Relaxed surfaces of Sr4Ga10Sn13 (I-43m)

Miller indices refer to the conventional cell with roughly a = 11.4 Å. A slab's termination, or an adsorbate's site, needn't be the most stable one. Unless it was free, the lattice is the bulk crystal's, which may come from another functional.

A (110) slab (40 Ga, 52 Sn and 16 Sr atoms), relaxed in PBEsol with the first 40 atoms held:
108
Lattice="11.4175 0 0 0 16.1468 0 0 0 31.5468" pbc="T T F"
Sn 9.775 0 13.184
Sn 4.066 8.073 13.184
Ga 0 2.018 13.755
Ga 5.709 6.055 13.755
Ga 5.709 10.092 13.755
Ga 0 14.128 13.755
Ga 7.243 0 13.907
Sn 4.686 3.599 13.889
Sn 10.394 4.475 13.889
Ga 1.535 8.073 13.907
Sn 10.394 11.672 13.889
Sn 4.686 12.548 13.889
Sr 3.672 0 14.616
Sr 9.381 8.073 14.616
Sn 6.732 2.152 15.335
Sn 1.023 5.921 15.335
Sn 1.023 10.225 15.335
Sn 6.732 13.995 15.335
Ga 2.854 4.037 15.773
Ga 8.563 4.037 15.773
Ga 2.854 12.11 15.773
Ga 8.563 12.11 15.773
Sn 1.023 2.152 16.211
Sn 6.732 5.921 16.211
Sn 6.732 10.225 16.211
Sn 1.023 13.995 16.211
Sr 9.381 0 16.93
Sr 3.672 8.073 16.93
Ga 1.535 0 17.64
Ga 7.243 8.073 17.64
Sn 10.394 3.599 17.658
Sn 4.686 4.475 17.658
Sn 4.686 11.672 17.658
Sn 10.394 12.548 17.658
Ga 5.709 2.018 17.792
Ga 0 6.055 17.792
Ga 0 10.092 17.792
Ga 5.709 14.128 17.792
Sn 4.066 0 18.363
Sn 9.775 8.073 18.363
Sn 6.6 2.408 7.893
Sn 0.891 5.666 7.893
Ga 1.791 3.256 8.765
Ga 7.5 4.817 8.765
Sr 3.613 0.243 9.218
Sr 9.322 7.831 9.218
Sn 9.13 11.646 9.249
Sn 3.421 12.575 9.249
Ga 7.089 0.24 9.401
Ga 1.381 7.834 9.401
Ga 11.215 1.866 9.502
Sn 4.533 3.622 9.487
Sn 10.242 4.451 9.487
Ga 5.506 6.208 9.502
Sn 0.497 10.488 9.503
Sn 6.205 13.732 9.503
Ga 5.271 10.717 10.078
Ga 10.98 13.503 10.078
Sn 3.922 8.259 10.201
Sn 9.63 15.961 10.201
Sn 7.276 9.522 11.557
Ga 9.899 10.386 11.619
Ga 4.19 13.834 11.619
Sn 1.568 14.698 11.557
Sn 1.536 1.563 11.66
Ga 4.133 2.194 11.748
Ga 9.842 5.879 11.748
Sn 7.245 6.511 11.66
Sn 0.004 8.103 11.747
Sn 5.713 16.118 11.747
Sr 7.868 2.772 11.787
Sr 2.16 5.302 11.787
Sr 2.213 11.026 12.342
Sr 7.922 13.194 12.342
Sr 2.213 2.953 19.205
Sr 7.922 5.121 19.205
Sn 0.004 0.029 19.8
Sn 5.713 8.044 19.8
Ga 4.133 10.268 19.799
Sr 7.868 10.845 19.759
Sr 2.16 13.375 19.759
Ga 9.842 13.953 19.799
Ga 9.899 2.312 19.928
Ga 4.19 5.761 19.928
Sn 1.536 9.636 19.887
Sn 7.245 14.584 19.887
Sn 7.276 1.449 19.99
Sn 1.568 6.624 19.99
Sn 3.922 0.186 21.346
Sn 9.63 7.887 21.346
Ga 5.271 2.644 21.469
Ga 10.98 5.43 21.469
Sn 0.497 2.415 22.043
Sn 6.205 5.659 22.043
Ga 11.215 9.939 22.045
Ga 5.506 14.281 22.045
Ga 7.089 8.313 22.146
Sn 4.533 11.696 22.059
Sn 10.242 12.525 22.059
Ga 1.381 15.907 22.146
Sn 9.13 3.572 22.297
Sn 3.421 4.501 22.297
Sr 3.613 8.316 22.329
Sr 9.322 15.904 22.329
Ga 1.791 11.329 22.782
Ga 7.5 12.891 22.782
Sn 6.6 10.481 23.654
Sn 0.891 13.739 23.654

A (110) slab (20 Ga, 26 Sn and 8 Sr atoms), relaxed in PBEsol with the first 22 atoms held:
54
Lattice="9.8878 0 0 -3.2959 9.3223 0 0 0 30.0999" pbc="T T F"
Sn 5.644 4.254 12.175
Sn 2.13 6.739 12.175
Sr 2.12 2.999 12.894
Sn 5.644 1.748 13.621
Sn -0.233 5.904 13.621
Ga 4.182 5.914 13.603
Ga 8.24 1.165 13.755
Ga -1.648 8.157 13.755
Sn 5.644 7.981 14.327
Sn 2.13 0.506 15.773
Sn -0.233 2.176 15.773
Ga 4.182 2.155 15.773
Ga 0.638 4.661 15.773
Sn 3.296 4.661 15.773
Sr 6.823 4.661 15.773
Sr 2.12 7.986 15.773
Sn 5.644 7.981 17.22
Ga 8.24 1.165 17.792
Ga -1.648 8.157 17.792
Sn 5.644 1.748 17.925
Sn -0.233 5.904 17.925
Ga 4.182 5.914 17.944
Sn 0.558 0.789 7.007
Sn 5.597 5.485 7.712
Sn 3.305 7.105 7.712
Ga 8.007 0.04 7.864
Ga -2.632 7.562 7.864
Sr 3.726 0.001 8.412
Sr -1.241 3.514 8.412
Sn 2.415 3.415 9.349
Ga 5.069 3.587 9.575
Ga 1.692 5.974 9.575
Ga 0.881 1.247 9.738
Sn 6.514 1.243 9.801
Sn -0.999 6.556 9.801
Sr 5.497 7.774 10.971
Sn 8.813 2.098 11.357
Sn -0.96 9.008 11.357
Ga 5.003 0.012 11.706
Ga -1.657 4.721 11.706
Sr 2.024 2.863 18.427
Sn 5.785 4.309 19.358
Sn 2.134 6.89 19.358
Ga 5.041 0.178 20.047
Ga -1.512 4.812 20.047
Sn 8.518 2.126 20.31
Sn -0.835 8.74 20.31
Sr 5.687 8.042 20.505
Ga 1.008 1.426 21.293
Ga 4.918 2.742 21.395
Ga 0.946 5.551 21.395
Sn 2.444 3.457 22.058
Sn 6.634 0.86 22.19
Sn -1.401 6.541 22.19

A (321) slab (40 Ga, 52 Sn and 16 Sr atoms), relaxed in PBEsol with the first 43 atoms held:
108
Lattice="9.8878 0 0 -3.2959 24.6646 0 0 0 27.592" pbc="T T F"
Sn 5.426 17.235 11.831
Sn 2.348 19.578 11.947
Sn -0.948 12.046 12.098
Sn 0 5.285 12.162
Sr 3.527 5.285 12.162
Ga 7.23 5.285 12.162
Ga 1.648 11.451 12.162
Ga 4.944 23.784 12.162
Sn 2.348 8.896 12.443
Sr 5.416 13.466 12.376
Sn -0.948 14.887 12.645
Ga 0.886 21.615 12.753
Sn 6.359 21.611 12.774
Sn 2.348 23.805 12.76
Ga 4.944 9.249 12.925
Ga 1.648 15.415 12.925
Ga 0.886 2.917 12.983
Sn 6.359 2.937 12.976
Sr -1.176 18.627 13.037
Sn 8.721 1.359 13.523
Ga 0.886 7.18 13.803
Sn 6.359 7.164 13.789
Sn 2.348 17.684 14.134
Sr -1.176 24.283 14.125
Sn 2.13 13.118 14.185
Ga 8.24 11.011 14.451
Ga 4.944 17.177 14.451
Sn 8.721 8.427 14.883
Sn 5.644 10.77 14.998
Sn 2.348 3.237 15.149
Ga 4.944 2.643 15.214
Ga -1.648 14.975 15.214
Ga -2.658 21.141 15.214
Sn 0 21.141 15.214
Sr 3.527 21.141 15.214
Sr 8.712 4.657 15.428
Sn 5.644 0.087 15.494
Sn 2.348 6.079 15.696
Sn -0.233 12.802 15.825
Ga 4.182 12.806 15.805
Sn 5.644 14.996 15.811
Ga 8.24 0.44 15.977
Ga 4.944 6.607 15.977
Sn -1.073 10.047 7.857
Sn -0.643 7.213 8.414
Sn 3.827 0.671 8.543
Sr 5.607 17.494 8.622
Sn 5.161 20.908 8.615
Sn 6.825 14.113 8.687
Ga 6.533 0.967 8.791
Sn 3.092 3.601 8.889
Ga 1.36 9.948 8.85
Ga 4.236 13.991 9.202
Sn -1.091 17.84 9.243
Sn 5.401 23.807 9.45
Ga 5.784 3.367 9.498
Sn 6.923 5.868 9.53
Ga 1.014 5.334 9.561
Ga 7.613 11.705 9.737
Sn 2.42 7.668 9.786
Ga 5.089 7.733 9.802
Sr 0.411 13.926 9.759
Ga -2.409 20.153 9.753
Sn 3.094 11.72 9.884
Sr 2.341 22.4 9.852
Ga -1.84 24.407 9.96
Sr 9.007 2.562 10.294
Ga 1.209 17.785 10.39
Sn 5.46 10.281 10.454
Sn 3.114 15.929 10.654
Ga 7.499 15.896 10.656
Sn -1.18 22.088 11.1
Ga 5.075 1.216 11.191
Sn 2.492 1.906 11.179
Ga 4.961 19.871 11.204
Sr 8.463 8.708 11.506
Sr 2.28 9.917 15.636
Sn 6.283 18.761 16.188
Ga 1.067 18.818 16.336
Sr 1.801 15.432 16.486
Sn -1.128 17.153 16.825
Sn 6.366 23.015 16.968
Ga 1.145 22.82 17.134
Sn 5.423 4.381 17.264
Sn 5.589 8.912 17.253
Ga 3.677 18.202 17.349
Ga 8.232 8.492 17.567
Sn -1.009 24.399 17.595
Ga 1.913 2.444 17.808
Sr 6.945 12.094 17.768
Sn 9.166 2.019 17.957
Sr -1.377 20.562 18.144
Ga 6.98 15.429 18.34
Ga 1.928 6.024 18.427
Sn 3.327 12.998 18.394
Ga 0.571 13.05 18.448
Sr 5.528 1.386 18.501
Sn 3.725 22.783 18.477
Ga 7.734 4.119 18.554
Sn -0.01 10.411 18.576
Sn 2.22 20.216 18.641
Sn -0.695 6.264 18.696
Sn 4.415 15.849 18.666
Ga 5.125 20.188 18.682
Ga 4.101 10.45 18.882
Sn 2.156 8.713 19.044
Sn 3.436 4.017 19.413
Sn -0.505 15.423 19.392

A (310) slab (30 Ga, 39 Sn and 12 Sr atoms), relaxed in PBEsol with the first 31 atoms held:
81
Lattice="11.4175 0 0 -5.7087 18.0526 0 0 0 26.2316" pbc="T T F"
Ga 7.243 2.64 11.175
Ga -2.854 16.247 11.311
Ga 2.854 16.247 11.311
Ga 1.535 11.802 11.446
Sn 9.775 2.963 11.822
Sr 7.745 6.186 11.828
Sn 1.023 14.366 11.762
Ga 4.174 5.552 12.145
Sr -2.036 12.119 12.081
Ga 0 0.903 12.213
Ga 5.709 9.929 12.213
Sn 1.642 4.905 12.469
Sn 6.732 14.757 12.545
Sn -1.023 17.482 12.8
Sn -1.023 8.575 13.039
Sn 5.709 3.611 13.116
Sn 4.686 16.699 13.192
Sn 4.686 7.792 13.431
Sn 1.023 10.516 13.686
Sn 1.642 2.316 13.763
Ga 0 6.318 14.018
Ga 0 15.345 14.018
Ga 4.174 1.669 14.086
Sr 3.672 13.154 14.151
Sr 7.745 1.035 14.404
Sn 9.775 4.258 14.41
Sn 6.732 10.908 14.47
Ga -4.174 13.472 14.785
Ga -2.854 9.026 14.921
Ga 2.854 9.026 14.921
Ga 7.243 4.581 15.057
Sn 4.624 10.464 8.132
Sn 1.725 4.788 8.249
Sn -0.753 6.515 8.498
Sn 6.607 3.591 8.707
Sr 2.378 13.197 8.721
Ga 9.389 4.025 8.767
Sn 7.175 11.903 8.839
Ga -1.626 12.343 8.8
Sr 9.085 0.72 9.038
Ga 1.155 16.117 8.986
Ga 0.313 2.552 9.204
Sn 4.632 15.797 9.231
Ga 5.275 8.106 9.278
Sn 0.262 10.574 9.318
Sn 4.461 5.55 9.459
Sn -1.168 14.788 9.76
Sn -4.705 17.944 9.899
Sn 7.516 9.351 10.223
Ga -1.291 8.555 10.313
Ga 5.687 13.575 10.383
Ga -0.122 4.904 10.568
Sn 6.528 0.069 10.841
Sr 3.524 2.27 10.796
Sn 4.098 11.433 10.856
Sr 1.991 8.208 11.16
Sr -3.644 16.967 15.045
Sn -1.582 13.744 15.38
Sr 3.869 4.957 15.499
Sn 6.656 7.171 15.464
Ga -0.498 2.098 15.622
Ga -0.082 11.485 15.944
Ga 4.368 16.684 15.937
Sn 1.796 15.789 16.027
Sn 1.062 7.488 16.35
Ga 0.793 4.746 16.531
Sn 4.617 10.613 16.468
Sn 4.595 1.455 16.732
Ga 1.998 2.455 16.846
Ga 4.292 7.908 16.912
Sn 5.953 14.654 16.954
Ga -0.505 16.856 17.035
Sn -1.196 9.315 17.14
Sr 9.301 6.059 17.226
Sn 7.125 2.984 17.387
Sr -3.409 11.806 17.41
Sn 9.294 0.917 17.492
Ga 3.904 13.014 17.489
Sn 1.248 13.303 17.493
Sn -1.411 14.6 18.183
Sn -0.268 3.014 18.41

A (211) slab (30 Ga, 39 Sn and 12 Sr atoms), relaxed in PBEsol with the first 32 atoms held:
81
Lattice="9.8878 0 0 0 16.1468 0 0 0 29.2129" pbc="T T F"
Sr 5.416 0 12.191
Sn 8.94 1.447 12.185
Sn 8.94 14.7 12.185
Ga 1.648 2.018 12.361
Ga 1.648 14.128 12.361
Sn 2.348 4.475 13.119
Sn 2.348 11.672 13.119
Ga 4.944 4.037 13.526
Sn 0 8.073 13.526
Sr 3.527 8.073 13.526
Ga 7.23 8.073 13.526
Ga 4.944 12.11 13.526
Sn 2.13 0 14.032
Ga 8.24 2.018 14.692
Ga 8.24 14.128 14.692
Ga 0.886 5.903 14.779
Sn 6.359 5.921 14.769
Ga 0.886 10.244 14.779
Sn 6.359 10.225 14.769
Sn 5.644 2.152 15.275
Sn 5.644 13.995 15.275
Sn 8.721 4.475 15.604
Sn 8.721 11.672 15.604
Ga 4.182 0 15.682
Sn 9.655 0 15.703
Sr 2.12 2.88 16.525
Sr 2.12 13.267 16.525
Sn 2.348 6.627 16.847
Sn 2.348 9.52 16.847
Sr 8.712 8.073 16.852
Ga 4.944 6.055 17.022
Ga 4.944 10.092 17.022
Sn 6.862 0 8.075
Ga 7.025 5.989 8.677
Ga 7.025 10.158 8.677
Ga 4.325 0 8.84
Sn 8.533 3.72 8.788
Sn 8.533 12.426 8.788
Sn 8.587 8.073 9.358
Sr 0.275 0 9.466
Ga 1.134 3.754 9.607
Ga 1.134 12.393 9.607
Ga 4.905 5.964 9.975
Ga 4.905 10.183 9.975
Ga 7.294 1.773 10.1
Sn 3.137 2.042 10.053
Sn 3.137 14.105 10.053
Ga 7.294 14.374 10.1
Sn 2.327 5.924 10.572
Sn 2.327 10.223 10.572
Sn 5.456 3.488 10.954
Ga 0.827 8.073 10.958
Sn 5.456 12.659 10.954
Sn 6.226 8.073 11.081
Sr 8.579 5.169 12.133
Sr 8.579 10.978 12.133
Sr 6.909 0 17.703
Sn 5.663 3.548 17.768
Sn 5.663 12.599 17.768
Ga 0.629 0 18.217
Sn 3.437 0 18.238
Ga 8.29 4.184 18.238
Ga 8.29 11.962 18.238
Sn 5.428 8.073 18.693
Sn 9.58 2.203 19.57
Ga 2.036 6.205 19.596
Ga 2.036 9.941 19.596
Sn 9.58 13.944 19.57
Ga 4.587 1.999 19.76
Sn 9.247 6.121 19.83
Sn 9.247 10.026 19.83
Ga 4.587 14.147 19.76
Sn 2.334 3.52 19.945
Sn 2.334 12.627 19.945
Ga 7.585 8.073 20.312
Sr 5.62 5.302 20.462
Sr 5.62 10.845 20.462
Sn 3.503 8.073 20.924
Sr 1.938 0 21.022
Sn 7.011 1.427 21.051
Sn 7.011 14.72 21.051

A (111) slab (40 Ga, 52 Sn and 16 Sr atoms), relaxed in PBEsol with the first 45 atoms held:
108
Lattice="16.1468 0 0 8.0734 13.9835 0 0 0 29.2218" pbc="T T F"
Ga 4.037 0 12.644
Ga 12.11 0 12.644
Ga 2.018 3.496 12.644
Ga 14.128 3.496 12.644
Ga 6.055 10.488 12.644
Ga 10.092 10.488 12.644
Sn 16.147 5.167 13.126
Sr 13.267 7.66 13.116
Sr 19.027 7.66 13.116
Sn 12.548 11.4 13.126
Sn 19.746 11.4 13.126
Sr 16.147 12.648 13.116
Sn 5.921 1.748 13.344
Sn 10.225 1.748 13.344
Sn 4.475 4.254 13.344
Sn 11.672 4.254 13.344
Sn 6.627 7.981 13.344
Sn 9.52 7.981 13.344
Sn 2.152 1.242 14.059
Sn 13.995 1.242 14.059
Sn 8.073 11.499 14.059
Sn 16.147 9.322 14.292
Sr 8.073 4.661 14.523
Ga 0 0 14.93
Ga 16.147 6.816 15.178
Ga 13.977 10.575 15.178
Ga 18.317 10.575 15.178
Ga 6.055 1.165 15.94
Ga 10.092 1.165 15.94
Ga 4.037 4.661 15.94
Ga 12.11 4.661 15.94
Ga 6.055 8.157 15.94
Ga 10.092 8.157 15.94
Sn 3.599 2.078 16.421
Sn 12.548 2.078 16.421
Sr 16.147 3.325 16.412
Sn 8.073 9.828 16.421
Sr 10.953 12.321 16.412
Sr 21.34 12.321 16.412
Sn 13.995 6.409 16.64
Sn 18.299 6.409 16.64
Sn 12.548 8.915 16.64
Sn 19.746 8.915 16.64
Sn 14.7 12.643 16.64
Sn 17.594 12.643 16.64
Sn 0 0 6.867
Ga 1.769 1.021 8.56
Ga 14.378 1.021 8.56
Ga 8.073 11.941 8.56
Sn 8.073 0.752 9.503
Sn 4.688 6.616 9.503
Sn 11.459 6.616 9.503
Sn 14.717 3.194 10.002
Sn 17.577 3.194 10.002
Ga 13.878 5.71 9.994
Ga 18.415 5.71 9.994
Ga 11.884 9.164 9.994
Ga 20.409 9.164 9.994
Sn 10.124 11.149 10.002
Sn 22.169 11.149 10.002
Ga 14.153 13.093 9.994
Ga 18.14 13.093 9.994
Sn 11.554 13.625 10.002
Sn 20.74 13.625 10.002
Sr 4.988 2.88 10.337
Sr 11.159 2.88 10.337
Sr 8.073 8.224 10.337
Sn 8.073 4.661 10.709
Sn 16.147 6.861 10.738
Sn 14.015 10.553 10.738
Sn 18.278 10.553 10.738
Sr 0 0 11.519
Ga 16.147 9.322 11.654
Ga 8.073 2.185 11.802
Ga 5.929 5.899 11.802
Ga 10.218 5.899 11.802
Sn 0 0 17.529
Sn 8.073 2.075 17.459
Sn 5.833 5.954 17.459
Sn 10.313 5.954 17.459
Sr 16.147 9.322 17.568
Ga 8.073 4.661 17.923
Ga 2.178 1.257 18.538
Ga 13.969 1.257 18.538
Ga 8.073 11.469 18.538
Sr 5.201 3.003 19.139
Sr 10.946 3.003 19.139
Sr 8.073 7.978 19.139
Ga 13.821 6.033 19.36
Ga 18.473 6.033 19.36
Ga 12.135 8.953 19.36
Ga 20.158 8.953 19.36
Ga 14.461 12.981 19.36
Ga 17.832 12.981 19.36
Sn 14.763 3.503 19.741
Sn 17.53 3.503 19.741
Sn 10.415 11.034 19.741
Sn 21.878 11.034 19.741
Sn 11.799 13.43 19.741
Sn 20.495 13.43 19.741
Sn 8.073 0.951 20.198
Sn 4.86 6.516 20.198
Sn 11.287 6.516 20.198
Sn 16.147 6.983 20.366
Sn 14.121 10.492 20.366
Sn 18.172 10.492 20.366
Sr 0 0 20.661
Ga 16.147 9.322 21.519
